Relaxed structures from a DFT study of AlMe2Cl adsorbed on diamond(111), with one H on each top C atom

They can include metastable forms and reference structures, such as a clean host or a free molecule. Learned potentials proposed many of the starting structures, and made any amorphous part.

A slab (AlC98ClH38), relaxed in r2SCAN+rVV10 with the first 48 atoms held:
138
Lattice="10.0616 0 0 -5.0308 8.7136 0 0 0 28" pbc="T T F"
H 1.258 0.726 5
H 3.773 0.726 5
H 6.288 0.726 5
H 8.804 0.726 5
H 0 2.905 5
H 2.515 2.905 5
H 5.031 2.905 5
H 7.546 2.905 5
H -1.258 5.083 5
H 1.258 5.083 5
H 3.773 5.083 5
H 6.288 5.083 5
H -2.515 7.261 5
H 0 7.261 5
H 2.515 7.261 5
H 5.031 7.261 5
C 1.258 0.726 6.101
C 3.773 0.726 6.101
C 6.288 0.726 6.101
C 8.804 0.726 6.101
C 0 2.905 6.101
C 2.515 2.905 6.101
C 5.031 2.905 6.101
C 7.546 2.905 6.101
C -1.258 5.083 6.101
C 1.258 5.083 6.101
C 3.773 5.083 6.101
C 6.288 5.083 6.101
C -2.515 7.261 6.101
C 0 7.261 6.101
C 2.515 7.261 6.101
C 5.031 7.261 6.101
C 0 0 6.615
C 2.515 0 6.615
C 5.031 0 6.615
C 7.546 0 6.615
C -1.258 2.178 6.615
C 1.258 2.178 6.615
C 3.773 2.178 6.615
C 6.288 2.178 6.615
C -2.515 4.357 6.615
C 0 4.357 6.615
C 2.515 4.357 6.615
C 5.031 4.357 6.615
C -3.773 6.535 6.615
C -1.258 6.535 6.615
C 1.258 6.535 6.615
C 3.773 6.535 6.615
C 0 0 8.155
C 2.515 0 8.155
C 5.031 0 8.155
C 7.546 0 8.155
C -1.258 2.178 8.155
C 1.257 2.178 8.155
C 3.773 2.179 8.155
C 6.289 2.179 8.156
C -2.515 4.357 8.155
C 0 4.357 8.155
C 2.515 4.357 8.155
C 5.031 4.357 8.155
C -3.773 6.535 8.155
C -1.258 6.535 8.156
C 1.258 6.535 8.155
C 3.773 6.535 8.156
C 0 1.452 8.668
C 2.515 1.452 8.666
C 5.03 1.452 8.667
C 7.546 1.452 8.668
C -1.258 3.631 8.668
C 1.257 3.631 8.668
C 3.773 3.631 8.667
C 6.289 3.631 8.668
C -2.516 5.809 8.668
C 0 5.809 8.668
C 2.515 5.809 8.668
C 5.031 5.809 8.668
C -3.774 7.987 8.667
C -1.258 7.988 8.667
C 1.258 7.987 8.668
C 3.773 7.987 8.668
C -0.001 1.452 10.216
C 2.514 1.453 10.215
C 5.033 1.453 10.216
C 7.546 1.452 10.215
C -1.258 3.63 10.216
C 1.257 3.631 10.214
C 3.774 3.631 10.214
C 6.289 3.631 10.216
C -2.516 5.808 10.215
C 0 5.809 10.216
C 2.515 5.809 10.216
C 5.031 5.809 10.216
C -3.773 7.987 10.214
C -1.258 7.986 10.216
C 1.258 7.988 10.214
C 3.773 7.987 10.216
C 1.258 0.725 10.701
C 3.773 0.727 10.693
C 6.29 0.725 10.703
C 8.803 0.726 10.704
C 0 2.905 10.703
C 2.516 2.905 10.7
C 5.03 2.905 10.704
C 7.546 2.904 10.704
C -1.258 5.083 10.703
C 1.258 5.083 10.703
C 3.773 5.083 10.703
C 6.288 5.083 10.704
C -2.516 7.261 10.701
C 0.001 7.261 10.702
C 2.515 7.261 10.703
C 5.031 7.261 10.703
H 1.257 0.724 11.807
H 3.775 0.725 11.809
H 6.292 0.725 11.804
H 8.801 0.727 11.808
H 0 2.906 11.807
H 2.515 2.907 11.802
H 5.033 2.906 11.807
H 7.543 2.902 11.808
H -1.259 5.083 11.808
H 1.258 5.081 11.808
H 3.773 5.081 11.807
H 6.289 5.082 11.808
H -2.517 7.258 11.803
H 0.004 7.263 11.807
H 2.513 7.263 11.807
H 5.031 7.261 11.807
H 1.359 2.193 13.972
H -1.224 7.097 13.959
H 2.71 3.331 14.127
H -2.932 7.519 14.166
Al 3.559 0.913 14.349
Cl 5.62 1.411 14.477
C 2.302 2.385 14.49
C -1.917 7.744 14.502
H 2.057 2.53 15.549
H -1.856 7.453 15.557

A slab (AlC98ClH38), relaxed in r2SCAN+rVV10 with the first 48 atoms held:
138
Lattice="10.0616 0 0 -5.0308 8.7136 0 0 0 28" pbc="T T F"
H 1.258 0.726 5
H 3.773 0.726 5
H 6.288 0.726 5
H 8.804 0.726 5
H 0 2.905 5
H 2.515 2.905 5
H 5.031 2.905 5
H 7.546 2.905 5
H -1.258 5.083 5
H 1.258 5.083 5
H 3.773 5.083 5
H 6.288 5.083 5
H -2.515 7.261 5
H 0 7.261 5
H 2.515 7.261 5
H 5.031 7.261 5
C 1.258 0.726 6.101
C 3.773 0.726 6.101
C 6.288 0.726 6.101
C 8.804 0.726 6.101
C 0 2.905 6.101
C 2.515 2.905 6.101
C 5.031 2.905 6.101
C 7.546 2.905 6.101
C -1.258 5.083 6.101
C 1.258 5.083 6.101
C 3.773 5.083 6.101
C 6.288 5.083 6.101
C -2.515 7.261 6.101
C 0 7.261 6.101
C 2.515 7.261 6.101
C 5.031 7.261 6.101
C 0 0 6.615
C 2.515 0 6.615
C 5.031 0 6.615
C 7.546 0 6.615
C -1.258 2.178 6.615
C 1.258 2.178 6.615
C 3.773 2.178 6.615
C 6.288 2.178 6.615
C -2.515 4.357 6.615
C 0 4.357 6.615
C 2.515 4.357 6.615
C 5.031 4.357 6.615
C -3.773 6.535 6.615
C -1.258 6.535 6.615
C 1.258 6.535 6.615
C 3.773 6.535 6.615
C 0 0 8.155
C 2.515 -0.001 8.155
C 5.031 0 8.155
C 7.546 0 8.155
C -1.258 2.178 8.155
C 1.258 2.178 8.155
C 3.773 2.178 8.155
C 6.289 2.178 8.155
C -2.515 4.357 8.155
C 0 4.357 8.156
C 2.515 4.357 8.155
C 5.031 4.357 8.155
C -3.773 6.535 8.155
C -1.258 6.535 8.155
C 1.258 6.535 8.155
C 3.773 6.535 8.155
C 0 1.452 8.668
C 2.516 1.452 8.667
C 5.031 1.452 8.667
C 7.546 1.452 8.668
C -1.258 3.63 8.668
C 1.258 3.63 8.667
C 3.773 3.631 8.666
C 6.289 3.631 8.667
C -2.515 5.809 8.668
C 0 5.809 8.668
C 2.516 5.809 8.668
C 5.031 5.809 8.668
C -3.773 7.987 8.668
C -1.258 7.987 8.668
C 1.258 7.987 8.668
C 3.773 7.987 8.668
C 0 1.452 10.214
C 2.515 1.45 10.215
C 5.031 1.452 10.213
C 7.546 1.452 10.215
C -1.258 3.631 10.216
C 1.256 3.631 10.216
C 3.774 3.631 10.213
C 6.289 3.631 10.214
C -2.515 5.809 10.216
C 0 5.809 10.215
C 2.515 5.809 10.215
C 5.031 5.809 10.216
C -3.773 7.987 10.215
C -1.258 7.987 10.215
C 1.257 7.987 10.215
C 3.773 7.987 10.216
C 1.256 0.726 10.703
C 3.774 0.726 10.702
C 6.289 0.726 10.702
C 8.804 0.726 10.703
C 0 2.903 10.703
C 2.517 2.904 10.694
C 5.031 2.904 10.698
C 7.546 2.904 10.703
C -1.258 5.083 10.703
C 1.257 5.084 10.702
C 3.773 5.083 10.701
C 6.289 5.083 10.702
C -2.516 7.262 10.704
C 0 7.261 10.703
C 2.516 7.261 10.703
C 5.031 7.262 10.703
H 1.256 0.724 11.804
H 3.774 0.722 11.806
H 6.288 0.726 11.806
H 8.806 0.727 11.807
H -0.001 2.901 11.807
H 2.513 2.905 11.808
H 5.033 2.904 11.8
H 7.545 2.904 11.807
H -1.257 5.084 11.807
H 1.256 5.086 11.804
H 3.774 5.083 11.807
H 6.289 5.083 11.807
H -2.515 7.265 11.808
H -0.001 7.261 11.807
H 2.515 7.261 11.807
H 5.033 7.263 11.807
H 5.546 2.008 14.02
H 0.932 4.069 14.033
H 5.462 3.777 14.066
H 2.308 5.184 14.081
Al 3.116 2.765 14.37
Cl 2.262 0.824 14.484
C 5.051 2.858 14.492
C 1.896 4.266 14.507
H 5.336 2.842 15.551
H 1.692 4.468 15.565

A slab (AlC98ClH38), relaxed in r2SCAN+rVV10 with the first 48 atoms held:
138
Lattice="10.0616 0 0 -5.0308 8.7136 0 0 0 28" pbc="T T F"
H 1.258 0.726 5
H 3.773 0.726 5
H 6.288 0.726 5
H 8.804 0.726 5
H 0 2.905 5
H 2.515 2.905 5
H 5.031 2.905 5
H 7.546 2.905 5
H -1.258 5.083 5
H 1.258 5.083 5
H 3.773 5.083 5
H 6.288 5.083 5
H -2.515 7.261 5
H 0 7.261 5
H 2.515 7.261 5
H 5.031 7.261 5
C 1.258 0.726 6.101
C 3.773 0.726 6.101
C 6.288 0.726 6.101
C 8.804 0.726 6.101
C 0 2.905 6.101
C 2.515 2.905 6.101
C 5.031 2.905 6.101
C 7.546 2.905 6.101
C -1.258 5.083 6.101
C 1.258 5.083 6.101
C 3.773 5.083 6.101
C 6.288 5.083 6.101
C -2.515 7.261 6.101
C 0 7.261 6.101
C 2.515 7.261 6.101
C 5.031 7.261 6.101
C 0 0 6.615
C 2.515 0 6.615
C 5.031 0 6.615
C 7.546 0 6.615
C -1.258 2.178 6.615
C 1.258 2.178 6.615
C 3.773 2.178 6.615
C 6.288 2.178 6.615
C -2.515 4.357 6.615
C 0 4.357 6.615
C 2.515 4.357 6.615
C 5.031 4.357 6.615
C -3.773 6.535 6.615
C -1.258 6.535 6.615
C 1.258 6.535 6.615
C 3.773 6.535 6.615
C 0 0 8.155
C 2.516 0 8.156
C 5.031 0 8.155
C 7.546 0 8.156
C -1.258 2.178 8.155
C 1.258 2.178 8.155
C 3.773 2.178 8.155
C 6.288 2.178 8.155
C -2.515 4.357 8.155
C 0 4.357 8.156
C 2.515 4.357 8.155
C 5.031 4.356 8.155
C -3.773 6.535 8.155
C -1.258 6.535 8.155
C 1.258 6.535 8.155
C 3.773 6.535 8.155
C 0 1.453 8.668
C 2.516 1.452 8.668
C 5.031 1.452 8.668
C 7.546 1.452 8.668
C -1.258 3.631 8.668
C 1.258 3.631 8.668
C 3.773 3.631 8.668
C 6.289 3.63 8.667
C -2.515 5.809 8.668
C 0 5.809 8.668
C 2.515 5.809 8.668
C 5.031 5.809 8.666
C -3.773 7.987 8.667
C -1.258 7.987 8.668
C 1.257 7.987 8.668
C 3.774 7.987 8.667
C 0 1.452 10.214
C 2.515 1.452 10.214
C 5.031 1.452 10.216
C 7.546 1.452 10.216
C -1.258 3.63 10.216
C 1.258 3.63 10.216
C 3.773 3.63 10.216
C 6.289 3.63 10.214
C -2.515 5.809 10.215
C 0 5.809 10.216
C 2.515 5.809 10.215
C 5.031 5.807 10.215
C -3.772 7.989 10.215
C -1.258 7.988 10.216
C 1.257 7.988 10.215
C 3.772 7.988 10.216
C 1.258 0.728 10.703
C 3.773 0.726 10.704
C 6.289 0.726 10.703
C 8.805 0.727 10.704
C 0 2.904 10.704
C 2.515 2.904 10.703
C 5.031 2.905 10.703
C 7.546 2.905 10.704
C -1.258 5.083 10.703
C 1.258 5.082 10.703
C 3.773 5.082 10.701
C 6.289 5.082 10.7
C -2.515 7.261 10.703
C 0 7.261 10.703
C 2.515 7.261 10.701
C 5.031 7.261 10.692
H 1.259 0.729 11.803
H 3.77 0.726 11.808
H 6.288 0.725 11.808
H 8.807 0.728 11.808
H 0.001 2.901 11.808
H 2.514 2.902 11.807
H 5.031 2.905 11.807
H 7.546 2.906 11.808
H -1.258 5.082 11.807
H 1.257 5.083 11.807
H 3.773 5.081 11.807
H 6.29 5.08 11.802
H -2.515 7.264 11.808
H 0.001 7.261 11.808
H 2.513 7.261 11.803
H 5.031 7.264 11.809
H -2.858 5.741 13.979
H 2.675 6.012 14.009
H 5.851 4.606 14.115
H 2.572 7.779 14.104
Al 5.012 7.026 14.368
Cl 0.812 0.26 14.521
C 6.261 5.545 14.494
C 3.08 6.899 14.502
H 6.508 5.384 15.55
H 2.806 6.828 15.561

A slab (AlC98ClH38), relaxed in r2SCAN+rVV10 with the first 48 atoms held:
138
Lattice="10.0616 0 0 -5.0308 8.7136 0 0 0 28" pbc="T T F"
H 1.258 0.726 5
H 3.773 0.726 5
H 6.288 0.726 5
H 8.804 0.726 5
H 0 2.905 5
H 2.515 2.905 5
H 5.031 2.905 5
H 7.546 2.905 5
H -1.258 5.083 5
H 1.258 5.083 5
H 3.773 5.083 5
H 6.288 5.083 5
H -2.515 7.261 5
H 0 7.261 5
H 2.515 7.261 5
H 5.031 7.261 5
C 1.258 0.726 6.101
C 3.773 0.726 6.101
C 6.288 0.726 6.101
C 8.804 0.726 6.101
C 0 2.905 6.101
C 2.515 2.905 6.101
C 5.031 2.905 6.101
C 7.546 2.905 6.101
C -1.258 5.083 6.101
C 1.258 5.083 6.101
C 3.773 5.083 6.101
C 6.288 5.083 6.101
C -2.515 7.261 6.101
C 0 7.261 6.101
C 2.515 7.261 6.101
C 5.031 7.261 6.101
C 0 0 6.615
C 2.515 0 6.615
C 5.031 0 6.615
C 7.546 0 6.615
C -1.258 2.178 6.615
C 1.258 2.178 6.615
C 3.773 2.178 6.615
C 6.288 2.178 6.615
C -2.515 4.357 6.615
C 0 4.357 6.615
C 2.515 4.357 6.615
C 5.031 4.357 6.615
C -3.773 6.535 6.615
C -1.258 6.535 6.615
C 1.258 6.535 6.615
C 3.773 6.535 6.615
C 0 0 8.156
C 2.515 0 8.155
C 5.031 0 8.155
C 7.546 0 8.156
C -1.258 2.178 8.156
C 1.258 2.178 8.155
C 3.773 2.178 8.155
C 6.288 2.178 8.155
C -2.515 4.357 8.155
C 0 4.357 8.155
C 2.515 4.357 8.155
C 5.031 4.357 8.155
C -3.773 6.535 8.155
C -1.258 6.535 8.155
C 1.258 6.535 8.155
C 3.773 6.535 8.155
C 0 1.452 8.668
C 2.515 1.452 8.668
C 5.031 1.452 8.668
C 7.546 1.452 8.668
C -1.258 3.631 8.668
C 1.258 3.63 8.668
C 3.773 3.631 8.668
C 6.288 3.63 8.668
C -2.515 5.809 8.667
C 0 5.809 8.668
C 2.516 5.809 8.668
C 5.03 5.809 8.668
C -3.773 7.987 8.668
C -1.258 7.987 8.667
C 1.258 7.987 8.668
C 3.773 7.987 8.668
C 0 1.453 10.216
C 2.515 1.453 10.215
C 5.031 1.452 10.215
C 7.546 1.452 10.216
C -1.258 3.63 10.215
C 1.258 3.631 10.215
C 3.773 3.631 10.216
C 6.288 3.63 10.214
C -2.516 5.808 10.214
C 0.001 5.809 10.215
C 2.515 5.809 10.215
C 5.03 5.809 10.214
C -3.774 7.988 10.216
C -1.257 7.988 10.215
C 1.258 7.987 10.216
C 3.773 7.987 10.216
C 1.258 0.727 10.703
C 3.773 0.727 10.701
C 6.288 0.726 10.703
C 8.804 0.726 10.703
C 0 2.905 10.704
C 2.515 2.905 10.703
C 5.031 2.905 10.703
C 7.546 2.905 10.703
C -1.258 5.083 10.7
C 1.259 5.082 10.704
C 3.773 5.083 10.703
C 6.288 5.082 10.701
C -2.515 7.261 10.697
C 0 7.261 10.7
C 2.515 7.261 10.704
C 5.03 7.261 10.703
H 1.258 0.728 11.807
H 3.773 0.73 11.803
H 6.288 0.726 11.807
H 8.804 0.726 11.808
H 0.001 2.908 11.808
H 2.514 2.905 11.807
H 5.031 2.905 11.807
H 7.546 2.905 11.807
H -1.256 5.077 11.806
H 1.258 5.082 11.805
H 3.772 5.083 11.807
H 6.286 5.082 11.803
H -2.519 7.263 11.807
H 0.006 7.262 11.807
H 2.513 7.259 11.808
H 5.03 7.26 11.807
H 4.536 0.214 14.039
H 2.769 0.343 14.067
H 6.992 4.58 14.058
H 6.032 6.068 14.066
Al -1.538 6.611 14.392
Cl 0.284 5.528 14.497
C -3.168 5.567 14.514
C -1.403 8.543 14.507
H 3.667 0.121 15.563
H 6.653 5.405 15.571
